Relaxed structures: Cc Cu2GeSe3(010) on Fm-3m NaCl(110)

1 cell of Cu2GeSe3(010) on 2 of NaCl(110), with [001] along [1-1-2]; the film is strained by +0.7% and −0.2% in the plane and −0.2% along its normal. The learned potential PET-MAD placed the film on the substrate, for up to three pairs of terminations. DFT then relaxed up to 6 Å on each side of the interface, with the rest of the substrate held and the rest of the film rigid, and the same atoms of each slab alone.

The interface (20 Cl, 16 Cu, 8 Ge, 20 Na and 24 Se atoms), relaxed in r2SCAN+rVV10:
88
Lattice="3.9255 5.5514 0 -3.9255 5.5514 0 0 0 56" pbc="T T F"
Cl -1.958 5.551 7.19
Cl 1.968 5.551 7.19
Na 1.958 2.779 7.39
Na 1.958 8.33 7.39
Na -3.919 5.554 9.108
Na 0.006 5.554 9.108
Cl -0.001 2.776 9.203
Cl -0.001 8.328 9.203
Cl -1.962 5.551 11.129
Cl 1.964 5.551 11.129
Na 1.959 2.776 11.177
Na 1.959 8.328 11.177
Na 0 0 13.111
Cl 0 2.776 13.111
Na 0 5.551 13.111
Cl 0 8.327 13.111
Na -1.963 2.776 15.074
Na 1.963 2.776 15.074
Cl -1.963 5.551 15.074
Cl 1.963 5.551 15.074
Na 0 0 17.037
Cl 0 2.776 17.037
Na 0 5.551 17.037
Cl 0 8.327 17.037
Na -1.963 2.776 18.999
Na 1.963 2.776 18.999
Cl -1.963 5.551 18.999
Cl 1.963 5.551 18.999
Na -0.002 5.545 20.944
Na 3.924 5.551 20.946
Cl -0.001 2.772 20.953
Cl -0.002 8.325 21.004
Cl -1.962 5.547 22.884
Cl 1.954 5.545 22.885
Na -1.943 2.766 22.981
Na 1.938 2.763 22.986
Na -0.011 0.083 24.784
Na 0 5.388 24.796
Cl -0.008 2.77 24.857
Cl 0.004 8.448 25.04
Se -1.929 6.003 26.998
Se 1.909 6.006 27.045
Ge -0.018 7.357 27.309
Cu 0.001 1.68 27.369
Se -0.022 3.351 29.031
Cu -1.963 4.73 29.002
Cu 1.941 4.695 29.043
Se 0.004 8.943 29.034
Ge 0.103 1.96 30.937
Se -1.961 6.051 30.981
Se 1.932 6.155 30.959
Cu -0.079 7.518 30.957
Se -0.039 3.381 32.95
Cu -2.06 4.749 32.961
Ge 2.053 4.736 32.977
Se -0.011 8.825 32.951
Cu -0.004 1.931 34.862
Se -1.96 6.128 34.901
Se 1.962 6.13 34.89
Cu -0.003 7.484 34.929
Se -0.011 3.272 36.841
Ge -1.871 4.735 36.814
Cu 1.865 4.751 36.831
Se -0.042 8.935 36.841
Cu -0.097 1.974 38.838
Se 1.951 6.049 38.829
Se -2.002 6.156 38.828
Ge 0.091 7.512 38.854
Cu -1.967 4.707 40.74
Se 0.003 3.352 40.779
Cu 1.959 4.709 40.807
Se -0.001 8.905 40.768
Ge 0.092 1.96 42.692
Se -1.974 6.048 42.718
Se 1.921 6.16 42.719
Cu -0.098 7.527 42.709
Se -0.026 3.372 44.717
Cu -2.057 4.74 44.718
Ge 2.054 4.761 44.74
Se -0.021 8.83 44.702
Se 1.945 6.156 46.637
Cu 0.016 1.971 46.701
Se -1.937 6.139 46.67
Cu -0.012 7.617 46.773
Cu 1.975 4.222 47.986
Ge -1.974 4.289 48.093
Se -0.029 3.226 48.768
Se 0.022 8.818 48.86

The strained slab of Cc Cu2GeSe3(010) alone (16 Cu, 8 Ge and 24 Se atoms), relaxed in r2SCAN+rVV10:
48
Lattice="3.9255 5.5514 0 -3.9255 5.5514 0 0 0 35.84" pbc="T T F"
Se -1.985 6.006 6.905
Se 1.913 5.958 7.011
Cu -0.023 1.411 7.75
Ge -0.044 7.017 7.689
Cu -1.966 4.795 8.97
Se -0.036 3.333 9.123
Cu 1.954 4.686 9.055
Se 0.017 8.889 9.092
Ge 0.078 1.943 11.025
Se -1.995 6.013 11.049
Se 1.921 6.111 11.037
Cu -0.101 7.481 11.034
Se -0.056 3.347 13.038
Cu -2.077 4.715 13.049
Se -0.029 8.791 13.04
Ge 2.036 4.702 13.065
Cu -0.021 1.897 14.95
Se -1.977 6.094 14.989
Se 1.945 6.096 14.978
Cu -0.021 7.451 15.017
Se -0.028 3.238 16.929
Ge -1.888 4.701 16.902
Cu 1.848 4.717 16.92
Se -0.059 8.902 16.929
Cu -0.114 1.94 18.927
Se 1.934 6.015 18.918
Se -2.019 6.123 18.916
Ge 0.074 7.478 18.943
Cu -1.984 4.673 20.828
Se -0.015 3.318 20.867
Cu 1.942 4.675 20.895
Se -0.018 8.871 20.856
Ge 0.075 1.926 22.78
Se -1.991 6.014 22.807
Se 1.904 6.126 22.807
Cu -0.115 7.493 22.798
Se -0.044 3.339 24.805
Cu -2.074 4.706 24.806
Ge 2.037 4.728 24.829
Se -0.038 8.796 24.79
Se 1.927 6.122 26.725
Cu -0.001 1.937 26.789
Se -1.954 6.105 26.758
Cu -0.03 7.583 26.861
Cu 1.958 4.188 28.075
Ge -1.991 4.255 28.181
Se -0.046 3.192 28.856
Se 0.005 8.784 28.949
